Relaxed structures: amorphous Al0.5Er0.5O1.09N0.27 on GaN

The learned potential PET-MAD made the insulator by melting and quenching. DFT then relaxed each cell, the stacks only partly.

A cell of the glass alone (Al23Er23N12O51), relaxed in r2SCAN:
109
Lattice="11.4392 -0.2216 -0.208 -0.2216 11.372 -0.0831 -0.208 -0.0831 11.5149" pbc="T T T"
Al 0.422 7.359 -0.037
Er 0.056 4.071 0.28
O 2.084 7.031 0.309
O 8.529 0.264 0.367
Al 4.718 8.687 0.434
O 6.092 9.806 0.395
O 2.984 0.795 0.535
O 9.299 3.189 0.52
Al 9.523 6.294 0.638
O 7.778 6.681 0.637
O 6.164 1.472 0.809
Al 10.059 9.292 0.88
Er 2.054 10.107 0.862
Al 5.8 3.192 0.998
Er 2.961 5.266 1.179
N 10.792 7.654 1.207
N -0.1 10.832 1.278
O 4.159 3.42 1.402
O 3.83 9.081 1.85
O 8.614 9.29 1.992
Er 6.986 11.175 1.954
Al 8.839 3.753 2.136
O 1.165 4.525 2.074
O 6.993 3.72 2.249
N 9.48 5.507 2.365
Er 3.221 1.718 2.608
Er 7.745 6.896 2.853
Al 10.704 6.853 2.866
O 2.199 10.935 2.915
Al 0.706 0.095 3.026
O 3.572 6.457 3.026
O 5.142 0.291 3.31
O 1.044 1.837 3.262
O 9.761 2.797 3.276
Al 9.328 9.671 3.611
Al 6.121 3.783 3.846
Er 0.174 4.141 3.943
O 0.644 6.499 3.942
Er 3.91 9.78 3.85
O 8.158 11.011 3.885
O 9.525 7.826 3.957
N 10.885 10.505 4.057
N 4.409 3.149 4.207
N 6.421 5.587 4.265
Al 4.838 6.554 4.298
Al 2.313 6.847 4.252
O 5.479 8.192 4.516
Er 9.879 1.134 4.59
O 6.986 2.494 4.682
O 2.383 8.486 4.849
Al 3.27 4.165 5.112
Er 5.232 1.228 5.281
O 10.442 5.046 5.463
N 3.467 5.958 5.523
N 1.624 3.703 5.636
Al 6.92 5.757 6.041
O 4.809 10.516 5.968
Al 0.028 10.635 6.014
Er 10.24 7.182 6.067
O 3.213 1.178 6.247
Al 7.641 2.612 6.279
O 0.272 1.023 6.412
N 9.379 2.219 6.405
Al 1.728 2.074 6.489
O 7.909 7.188 6.48
Al 9.648 4.029 6.623
O 7.829 4.364 6.578
Al 2.093 8.423 6.606
O 10.339 9.299 6.564
Er 5.885 8.789 6.715
O 1.472 10.058 6.898
O 0.881 7.213 7.039
O 6.57 1.53 7.132
O 5.685 6.289 7.177
Al 3.953 6.5 7.258
Er 1.18 4.943 7.518
Er 3.335 10.927 7.547
N 3.68 8.348 7.602
O 7.262 10.117 7.873
Er 10.734 1.738 8.169
O 1.483 2.68 8.164
N 10.601 4.202 8.172
Al 7.361 0.46 8.264
Al 7.944 7.013 8.277
O 9.734 7.12 8.318
O 2.988 5.751 8.519
Er 10.74 9.142 8.731
O 8.756 1.177 9.161
O 8.009 5.484 9.185
Al 9.805 5.459 9.168
O -0.157 0.014 9.313
O 3.576 0.803 9.333
O 6.817 7.856 9.294
O 6.396 0.296 9.756
Er 2.774 7.536 9.843
Er 2.111 2.196 10.21
O 0.736 8.463 10.227
Er 7.302 9.77 10.2
Er 6.348 5.91 10.537
O 9.409 9.381 10.615
O -0.007 2.22 10.654
N 10.458 5.706 10.827
O 3.451 9.47 10.765
Er 7.607 1.999 10.85
Er 4.633 0.11 11.003
Er 10.363 0.263 11.023
O 6.182 3.793 11.02
O 1.888 4.137 10.996
O 4.562 6.987 11.241

A cell of the glass alone (Al23Er23N12O51), relaxed in r2SCAN:
109
Lattice="11.2315 0.1733 0.2057 0.1733 11.3274 -0.0605 0.2057 -0.0605 11.4924" pbc="T T T"
N 5.954 10.828 0.25
O 7.783 7.83 0.365
Er 4.04 6.117 0.513
O 4.107 8.308 0.532
O 1.291 8.501 0.565
Al 9.19 8.832 0.624
O 8.975 10.596 0.591
N 2.924 11.108 0.704
N 6.944 3.179 0.793
Er 7.577 5.527 0.843
O 4.113 3.77 0.911
Er 0.247 6.574 0.891
Er 9.955 3.395 1.301
Al 4.424 0.136 1.428
Er 6.104 8.723 1.375
Er 7.353 0.998 1.634
O 0.665 2.111 1.647
O 5.83 6.454 1.854
Al 5.488 3.227 1.969
Er 2.61 9.297 2.013
Er 2.166 3.759 2.104
O 0.208 4.793 2.121
O 9.934 8.131 2.06
O 5.116 1.544 2.165
O 9.103 1.836 2.471
O 3.295 5.742 2.599
O 8.635 4.717 2.711
O 4.729 10.22 2.679
O 1.127 7.391 2.831
Al 4.989 5.804 3.256
Al 10.923 8.546 3.428
O 6.893 8.9 3.442
O 0.24 10.044 3.383
N 5.734 4.137 3.623
Er 10.716 1.245 3.72
O 6.885 0.462 3.874
Al 5.992 10.423 3.926
O 3.043 3.363 4.03
Al 7.586 4.243 4.112
Er 10.434 5.275 4.27
Er 2.391 6.726 4.416
O 2.538 9.15 4.362
N 4.701 7.034 4.516
O 11.054 3.234 4.584
Al 6.151 8.109 4.833
O 1.231 0.664 4.88
O 10.556 7.661 4.918
Al 1.248 10.281 4.864
Al 4.582 3.365 4.984
Al 7.682 1.256 5.24
O 8.513 5.301 5.238
O 9.335 0.684 5.291
O 7.511 2.977 5.355
Er 1.618 2.656 5.475
O 1.108 5.214 5.63
N 5.486 9.755 5.563
Al 3.732 9.227 5.676
O 4.368 2.044 6.146
O 4.439 4.744 6.205
O 6.504 7.212 6.316
O 0.327 9.683 6.292
Al 4.806 6.551 6.383
O 3.214 7.646 6.414
Al 10.583 8.328 6.525
O 3.107 10.537 6.65
O 7.178 0.644 6.88
O 9.094 9.007 7.126
Er 4.916 0.132 7.222
Er 8.136 4.528 7.209
Er 9.587 11.108 7.155
Al 0.476 5.329 7.259
O 1.366 2.748 7.6
O 11.307 7.245 7.705
Er 7.16 8.5 7.888
Al 4.561 4.441 7.959
O 10.211 4.777 8.017
Er 1.554 10.654 8.079
O 8.628 2.667 8.237
O 10.906 0.793 8.302
N 4.659 6.326 8.332
Er 2.567 7.173 8.356
Al 7.517 1.39 8.495
O 6.267 4.178 8.456
Al 2.51 2.285 8.846
O 1.38 5.38 8.811
N 7.876 6.542 8.768
N 5.683 9.923 8.87
Er 10.641 2.737 9.036
Al 6.259 5.892 9.184
O 2.732 0.616 9.289
O 5.986 1.361 9.344
N 3.659 3.613 9.286
N 2.203 8.972 9.366
N 8.47 11.288 9.361
Er 9.848 6.496 9.556
Al 2.165 4.404 10.047
Al 6.704 10.972 10
O 1.331 2.838 10.236
Er 4.028 9.842 10.405
Er 5.648 3.189 10.552
Al 0.858 8.995 10.574
O 11.489 10.805 10.595
Al 9.62 0.122 10.702
O 5.999 5.418 10.845
O 10.584 8.171 10.83
O 10.144 1.815 11.052
Er 1.32 0.903 11.386
O 9.89 5.296 11.409
O 2.206 5.409 11.458

A cell of the glass alone (Al23Er23N12O51), relaxed in r2SCAN:
109
Lattice="11.1337 -0.2541 0.1171 -0.2541 10.9512 -0.0506 0.1171 -0.0506 11.4137" pbc="T T T"
Er 2.787 8.527 0.07
Er 0.786 3.871 0.3
Al 3.63 5.466 0.337
O 7.086 8.274 0.436
O -0.001 0.384 0.528
O 2.558 10.738 0.509
Er 3.791 1.926 0.557
N 7.614 3.329 0.718
N 4.577 3.981 0.7
O 1.939 5.646 0.709
O 4.339 7.065 0.678
O 0.672 7.98 0.661
Er 6.822 -0.022 1.52
Al 6.189 4.248 1.463
O 10.405 2.638 1.63
Er 10.418 9.124 1.747
O 2.079 3.071 1.882
O 6.507 6.027 2.047
Al 7.658 7.713 2.028
O 9.268 7.104 2.146
O 2.769 8.449 2.27
O 5.159 9.63 2.349
O 8.237 9.584 2.355
O 5.004 1.349 2.492
Er 8.623 3.276 2.557
Er 1.488 6.701 2.597
Er 4.796 7.61 2.735
Er 3.245 10.471 2.88
Er 0.557 1.964 3.036
N 7.873 1.224 3.23
Er 3.651 3.372 3.312
N 6.176 3.736 3.273
O 0.114 8.222 3.395
O 3.371 5.582 3.484
O 10.423 10.676 3.582
Al 8.893 -0.202 3.711
O 2.545 1.317 3.665
Al 6.262 1.975 3.734
Al 9.87 6.601 3.737
O 6.969 7.646 3.748
Al 6.755 5.422 3.812
O -0.045 5.598 3.764
O 8.504 5.156 4.031
O 3.868 7.798 4.74
N 0.452 2.958 5.007
O 2.216 10.024 4.997
Al 3.897 6.106 5.1
Al 7.831 8.271 5.14
Er -0.052 9.392 5.201
O 5.659 5.709 5.26
O 9.433 7.474 5.285
O 8.383 9.981 5.284
O 5.777 1.802 5.429
O 3.384 3.215 5.537
Er 9.907 4.101 5.499
Er 2.11 1.216 5.743
Al 3.484 9.093 5.842
O 5.138 9.798 5.862
Al 5.705 0.435 6.512
O 8.665 2.551 6.545
Er 1.584 4.159 6.538
O 2.881 5.85 6.458
O 0.183 0.255 6.554
O 7.211 7.582 6.603
Al 4.596 2.838 6.764
Al 6.422 5.846 6.901
Er 8.995 0.541 7.096
O 4.114 1.049 7.145
O 5.987 3.864 7.308
O 10.774 4.902 7.285
O 8.086 5.196 7.258
O -0.016 8.551 7.301
Al 7.682 3.486 7.623
N 3.132 8.822 7.582
O 1.44 2.24 7.743
Er 9.276 7.067 7.743
Er 5.882 8.807 7.841
N 6.851 0.134 7.928
O 5.37 6.644 8.076
Al 0.549 0.76 8.23
O 3.756 3.441 8.279
Al 1.423 8.998 8.266
Er 3.169 6.591 8.435
O 10.082 0.762 8.957
O 1.527 4.707 9
Er 3.974 -0.12 9.089
Al 2.262 3.063 9.08
Al 10.886 4.733 9.088
O 7.667 8.256 9.153
N 1.407 10.63 9.186
O 7.575 2.709 9.253
O 10.307 6.35 9.556
O 1.575 7.819 9.632
Al 6.888 0.93 9.652
Er 5.408 3.711 9.758
O 4.635 8.884 9.883
O 7.099 5.175 10.14
O 4.16 5.577 10.056
N 5.202 1.399 10.255
N 10.126 3.63 10.316
Er 5.994 7.024 10.412
Al -0.031 7.745 10.514
N 2.038 2.194 10.627
Al 8.332 3.969 10.566
Al 8.19 9.154 10.613
N 7.96 0.002 10.886
Al 1.549 0.421 10.954
O 9.859 8.701 10.951
Er 9.736 1.379 11.05

A cell of the glass alone (Al23Er23N12O51), relaxed in r2SCAN:
109
Lattice="11.1201 0.1235 0.0894 0.1235 11.3842 0.0786 0.0894 0.0786 11.2939" pbc="T T T"
O 0.09 4.166 0.072
O 5.303 1.816 0.208
O 2.902 10.65 0.204
O 2.509 2.845 0.301
Er 0.673 10.592 0.332
Er 0.826 6.226 0.573
Al 0.739 2.656 0.666
Al 8.113 6.808 0.668
O 9.676 11.119 0.9
Er 9.231 4.111 1.024
O 8.232 2.001 1.073
O 4.575 4.34 1.121
Al 4.019 2.636 1.184
O 7.296 5.369 1.178
O 4.668 9.028 1.179
O 8.136 8.162 1.793
O 2.529 6.054 2.124
Er 6.454 1.375 2.21
N 10.987 2.68 2.398
O 0.4 7.474 2.373
O 1.117 11.189 2.385
Al 4.078 5.343 2.475
Er 3.533 10.613 2.496
Er 9.804 0.735 2.727
Er 6.016 8.403 2.745
N 3.901 1.71 2.773
N 9.414 5.268 3.05
O 5.332 6.425 2.978
Al 1.936 7.272 3.262
O 2.494 8.891 3.347
N 6.429 3.118 3.416
Er 7.138 5.207 3.439
Er 9.653 7.606 3.517
Er 1.613 1.669 3.647
O 7.895 0.763 3.705
O 9.722 9.932 3.652
Al 10.524 3.963 3.782
O 3.807 4.318 3.941
N 5.4 10.187 3.947
Al 4.752 2.812 4.127
O 1.109 3.892 4.288
Er 0.732 9.923 4.272
O 7.529 7.924 4.381
O 10.959 0.738 4.647
O 2.666 11.191 4.592
Al 2.434 4.772 4.944
O 2.409 6.556 4.91
Er 7.875 10.185 4.86
Er 7.532 2.386 5.209
N 9.661 3.253 5.338
O 11.029 8.151 5.312
Al 4.106 10.453 5.312
O 7.267 4.974 5.603
Al 10.607 1.78 6.005
N 5.094 2.534 5.983
O 7.166 0.412 6.224
Al 3.417 7.157 6.32
O 3.656 8.909 6.309
O 4.957 6.363 6.363
Er 7.042 7.278 6.389
Al 8.897 4.573 6.461
O 1.109 1.812 6.592
O 2.639 4.381 6.637
O 9.116 6.362 6.641
Al 10.01 7.924 6.726
Al 5.658 0.999 6.922
N 8.677 9.191 6.909
N 4.379 11.282 6.964
Er 3.055 2.183 7.221
Er 5.66 4.481 7.202
O 9.873 0.91 7.35
O 7.754 3.431 7.454
Al 4.551 9.649 7.729
O 2.593 7.012 7.948
O 5.973 8.669 7.939
Er 1.105 5.063 8.026
Er 8.326 11.123 8.08
O 10.059 4.373 8.165
O 10.913 7.285 8.232
O 6.896 6.104 8.373
O 6.285 1.216 8.571
Er 0.257 1.454 8.775
O 1.711 3.107 8.834
Al 8.723 3.366 8.905
Er 1.087 8.735 8.938
O 1.479 10.933 9.143
Er 9.044 6.32 9.21
O 3.601 1.339 9.32
N 4.727 3.743 9.311
Al 6.267 7.558 9.252
O 3.959 9.677 9.408
Al 3.162 6.77 9.641
Al 5.221 1.976 9.724
O 9.339 1.961 9.707
Al 3.096 11.195 9.78
Al 2.957 3.644 9.98
O 2.278 5.308 9.979
O 4.851 6.857 10.067
O 8.145 4.415 10.179
O 8.029 11.108 10.285
N 7.614 7.664 10.419
O 10.744 9.351 10.434
Er 6.027 5.007 10.74
N 2.219 7.951 10.701
O 0.489 1.32 10.965
Al 8.786 1 11.062
Al 3.654 9.031 11.143
Er 8.827 9.421 11.24
O 9.831 6.5 11.376

A cell of the glass alone (Al23Er23N12O51), relaxed in r2SCAN:
109
Lattice="11.0991 -0.555 0.0211 -0.555 11.848 0.0242 0.0211 0.0242 11.1511" pbc="T T T"
O 8.544 6.505 0.219
O 6.424 1.406 0.261
Er 7.261 8.263 0.446
Er 0.585 0.617 0.51
O 2.604 5.125 0.465
O 5.302 7.545 0.545
O 6.612 10.381 0.546
Er 4.565 11.342 0.533
Er 8.431 0.277 0.585
Er 1.099 9.222 0.784
O 9.664 2.604 0.962
Er 4.713 5.588 1.148
O 3.312 9.384 1.21
Er 9.502 4.994 1.365
Er 2.508 3.195 1.562
O 0.386 7.191 1.638
Al 1.67 5.996 1.729
O 9.422 11.223 1.765
O 4.591 3.583 1.923
O 0.818 10.97 2.16
O 4.39 0.541 2.326
O 3.201 6.737 2.316
Er 6.056 2.083 2.417
O 7.764 3.74 2.433
O 1.174 1.846 2.646
Al 8.977 2.467 2.556
O 0.973 4.607 2.586
O 7.979 1.037 2.846
Al 3.343 8.442 2.766
O 5.614 5.578 3.088
O 9.073 6.002 3.146
Al 10.372 10.585 3.056
O 1.77 8.626 3.515
Er 2.621 0.397 3.575
O 4.781 8.909 3.649
O 9.842 8.968 3.557
Al 0.558 3.205 3.724
Er -0.34 7.563 3.764
O 2.998 3.407 3.934
Al 4.637 4.183 3.857
N 9.862 2.785 4.098
O 5.691 2.849 4.419
Er 8.18 4.676 4.523
Er 5.408 6.989 4.627
N -0.399 11.767 4.789
Er 8.755 1.131 5.13
O 2.487 10.582 5.205
O 4.418 5.238 5.316
Al 1.865 8.865 5.3
Al 10.138 9.494 5.271
O 3.356 1.268 5.481
O 0.953 2.634 5.482
Er 4.628 10.083 5.461
O 6.971 -0.288 5.596
O 7.152 6.326 5.576
Al 2.745 3.112 5.696
O 10.12 5.47 5.666
N 0.115 8.674 5.803
N 3.24 7.811 5.911
O 1.964 4.778 6.107
O 8.621 9.582 6.135
Al 0.446 1.059 6.184
O 7.739 2.743 6.18
Er 5.562 1.733 6.344
Al 3.197 5.978 6.353
Al 7.115 10.318 6.673
Al 2.378 11.638 6.696
Al 10.484 6.78 6.827
Er -0.018 4.408 6.857
O 9.984 0.775 7.016
N 5.794 8.997 7.072
O 4.705 -0.178 7.169
O 3.966 3.109 7.194
O 1.708 0.883 7.43
Er 6.958 6.803 7.63
Al 7.685 3.289 7.882
N 9.077 7.353 7.867
Al 9.003 9.153 7.898
O 6.532 4.678 8.05
O 0.383 6.43 8.014
N 2.206 10.196 8.027
N 3.805 5.968 8.146
Er 3.546 8.267 8.099
Al 4.758 4.402 8.269
O 10.338 10.232 8.297
N 7.714 10.546 8.402
O 6.569 2.035 8.466
O 9.31 3.604 8.454
Al 9.754 -0.173 8.577
O 1.163 3.755 8.648
Al 6.249 9.551 8.932
Al 3.63 11.091 8.865
Er 2.664 2.154 9.055
Al 0.708 10.195 9.098
Er 1.892 5.692 9.538
O 6.977 8.089 9.557
Er 9.987 6.54 9.729
N 4.605 9.76 9.727
O 4.555 3.48 9.804
N 4.239 0.692 9.913
Al 5.561 1.958 9.924
Er 10.584 2.763 10.09
O 0.023 8.813 10.066
N 10.043 0.568 10.174
O 2.664 7.736 10.237
O 1.133 11.024 10.604
O -0.114 5.426 10.711
O 1.596 2.409 10.937
Al 4.04 8.515 10.969

A cell of the glass alone (Al23Er23N12O51), relaxed in r2SCAN:
109
Lattice="11.3233 0.1938 0.1436 0.1938 11.13 0.0085 0.1436 0.0085 11.1296" pbc="T T T"
O 1.387 3.371 0.253
O 4.764 8.602 0.448
N 10.043 4.665 0.731
Al 8.528 9.545 0.71
Er 5.211 10.875 0.665
Al 6.125 7.405 0.788
N 2.591 6.105 0.931
O 10.935 7.389 0.989
Al 1.546 10.857 1.029
Al 4.158 5.034 1.085
O 5.775 1.649 1.21
O 2.984 0.268 1.265
O 9.072 2.047 1.49
O 7.48 8.342 1.504
O 1.41 9.159 1.459
Er 0.521 5.246 1.649
O 0.379 0.985 1.804
Er 2.341 2.275 1.922
N 5.113 6.435 1.994
O 9.66 10.036 1.953
Er 3.187 7.877 2.093
N 4.026 3.669 2.263
O 6.852 4.074 2.269
Al 5.606 2.821 2.456
Er 8.95 4.045 2.596
Er 11.074 8.512 2.854
O 5.623 10.227 2.897
Al 6.248 5.524 3.046
Er 9.83 0.805 3.103
O 1.346 3.792 3.189
O 10.266 5.638 3.532
O 1.478 7.053 3.575
Er 7.28 8.861 3.592
O 7.612 6.417 3.792
Er 3.242 4.906 3.876
O 2.931 0.873 3.963
Al 4.403 10.717 4.029
O 5.615 2.113 4.064
O 9.358 8.288 4.338
N 8.936 2.587 4.362
O 3.457 9.269 4.368
O 11.185 10.266 4.417
O 5.46 5.094 4.574
O 8.421 10.686 4.593
Al 9.397 6.52 4.757
Al 4.064 1.926 4.929
O 5.974 7.917 5.047
Er 0.893 3.234 5.216
Er 7.176 1.273 5.35
Al 9.734 9.742 5.338
O 3.424 6.653 5.394
Al 1.612 6.913 5.395
N 3.169 3.35 5.473
Al 6.507 6.194 5.469
Al 4.295 8.182 5.531
Er 1.642 10.61 5.486
O 4.735 0.363 5.641
Al 8.839 3.693 5.832
O 0.433 1.237 5.944
O 8.167 5.435 5.957
O 1.38 5.272 6.065
N 10.286 6.875 6.417
N 1.407 8.412 6.481
O 10.401 3.843 6.595
O 7.943 2.682 6.946
Er 3.779 4.831 6.922
O 5.835 6.161 7.124
O 10.01 9.699 7.091
N 4.393 8.789 7.239
O 6.984 0.322 7.338
Al 8.756 6.585 7.34
Al 11.073 8.233 7.347
O 7.691 7.928 7.594
Er 10.374 1.906 7.782
Al 2.639 8.912 7.756
O 2.371 10.694 7.759
Al 5.914 7.855 7.895
Er 5.124 10.998 7.876
Er 11.323 5.251 8.005
O 5.131 3.728 8.098
Al 7.392 1.883 8.453
O 2.23 4.776 8.668
O 9.004 5.646 8.773
Er 8.305 10.064 8.805
O 11.333 7.444 8.975
N 11.452 3.176 9.098
O 6.154 9.344 9.05
N 8.905 1.028 9.231
Er 6.569 5.126 9.201
Al 2.401 0.286 9.401
O 5.835 1.372 9.402
N 3.079 1.962 9.382
O 5.024 7.067 9.371
Al 4.696 2.775 9.512
O 2.622 8.288 9.468
Al 1.824 3.229 9.554
O 7.406 3.292 9.689
Al 4.536 8.787 9.82
Er 3.125 6.188 9.944
O 4.053 10.492 9.861
O 9.512 8.915 10.418
O 1.235 10.831 10.434
Er 0.442 8.633 10.487
O 4.671 4.431 10.555
Er 9.399 6.453 10.779
O 7.245 6.382 10.894
Er 7.707 1.698 11.124
Er 10.826 2.714 11.19
O 7.527 10.666 11.173
